Relaxed point defects in TiSn4O10 (P42/mnm)

Each is one defect in a periodic cell, named by the atoms that it adds and removes. Nearby atoms may have rearranged, and its site needn't be the most stable one. Unless it was free, the lattice is the bulk crystal's, which may come from another functional.

One O vacancy (O79Sn32Ti8), relaxed in r2SCAN:
119
Lattice="9.4518 0 0 0 9.4518 0 9.4518 9.4518 15.7889" pbc="T T T"
Ti 4.73 0.006 0
O 6.151 1.396 0
O 8.044 3.33 0
O 3.403 3.403 0
Ti 0.006 4.73 0
Ti 4.713 4.713 0
O 6.136 6.136 0
O 1.396 6.151 0
O 3.33 8.044 0
O 8 8 0
Ti 9.271 9.271 0
Sn 2.296 2.296 1.445
O 8.588 0.92 1.461
Sn 7.092 2.376 1.55
O 5.657 3.843 1.516
O 10.322 3.84 1.479
O 8.527 5.644 1.518
O 3.843 5.657 1.516
Sn 2.376 7.092 1.55
O 5.644 8.527 1.518
O 0.92 8.588 1.461
O 3.84 10.322 1.479
Sn 7.022 7.022 1.592
O 3.239 3.239 3.079
Sn 4.684 4.684 3.124
Sn 9.441 4.734 3.127
O 10.885 6.183 3.14
O 7.996 7.996 3.14
Sn 4.734 9.441 3.127
Sn 9.443 9.443 3.123
O 6.183 10.885 3.14
O 10.878 10.878 3.143
O 8.016 3.268 3.158
O 6.14 6.14 3.203
O 3.268 8.016 3.158
O 5.61 3.773 4.739
O 10.37 3.813 4.732
O 3.773 5.61 4.739
O 8.53 5.642 4.746
O 5.642 8.53 4.746
O 10.354 8.519 4.738
O 3.813 10.37 4.732
O 8.519 10.354 4.738
Sn 11.811 11.811 4.736
Sn 7.086 7.086 4.778
Sn 11.805 7.081 4.766
Sn 7.081 11.805 4.766
Sn 4.711 4.711 6.341
Sn 9.446 4.715 6.343
Sn 4.715 9.446 6.343
Sn 9.448 9.448 6.342
O 6.173 6.173 6.393
O 10.902 6.182 6.396
O 7.985 7.985 6.4
O 12.711 7.982 6.387
O 6.182 10.902 6.396
O 10.907 10.907 6.378
O 7.982 12.711 6.387
O 12.703 12.703 6.384
O 8.484 5.672 7.894
O 13.208 5.672 7.894
Ti 7.075 7.075 7.894
Ti 11.805 7.078 7.894
O 5.672 8.484 7.894
O 10.408 8.492 7.894
O 8.492 10.408 7.894
O 13.209 10.401 7.894
Ti 7.078 11.805 7.894
Ti 11.802 11.802 7.894
O 5.672 13.208 7.894
O 10.401 13.209 7.894
O 6.173 6.173 9.396
O 10.902 6.182 9.393
O 7.985 7.985 9.389
O 12.711 7.982 9.402
Sn 9.448 9.448 9.447
Sn 14.167 9.446 9.446
O 6.182 10.902 9.393
O 10.907 10.907 9.411
O 7.982 12.711 9.402
O 12.703 12.703 9.404
Sn 9.446 14.167 9.446
Sn 14.163 14.163 9.448
Sn 7.086 7.086 11.011
Sn 11.805 7.081 11.023
O 15.094 8.53 11.043
Sn 7.081 11.805 11.023
O 8.53 15.094 11.043
O 10.354 8.519 11.051
O 8.519 10.354 11.051
O 13.265 10.37 11.057
Sn 11.811 11.811 11.053
O 15.062 13.225 11.05
O 10.37 13.265 11.057
O 13.225 15.062 11.05
O 7.996 7.996 12.649
O 12.72 8.016 12.631
O 10.878 10.878 12.646
O 15.635 10.885 12.649
O 8.016 12.72 12.631
O 10.885 15.635 12.649
O 15.592 15.592 12.586
Sn 9.443 9.443 12.666
Sn 14.185 9.441 12.662
O 12.69 12.69 12.71
Sn 14.136 14.136 12.665
Sn 9.441 14.185 12.662
Sn 16.544 11.827 14.239
Sn 11.827 16.544 14.239
Sn 16.473 16.473 14.197
O 10.372 8.588 14.328
O 13.292 10.322 14.31
O 8.588 10.372 14.328
Sn 11.748 11.748 14.344
O 10.322 13.292 14.31
O 15.108 13.295 14.272
O 13.295 15.108 14.272
O 17.979 15.096 14.271
O 15.096 17.979 14.271
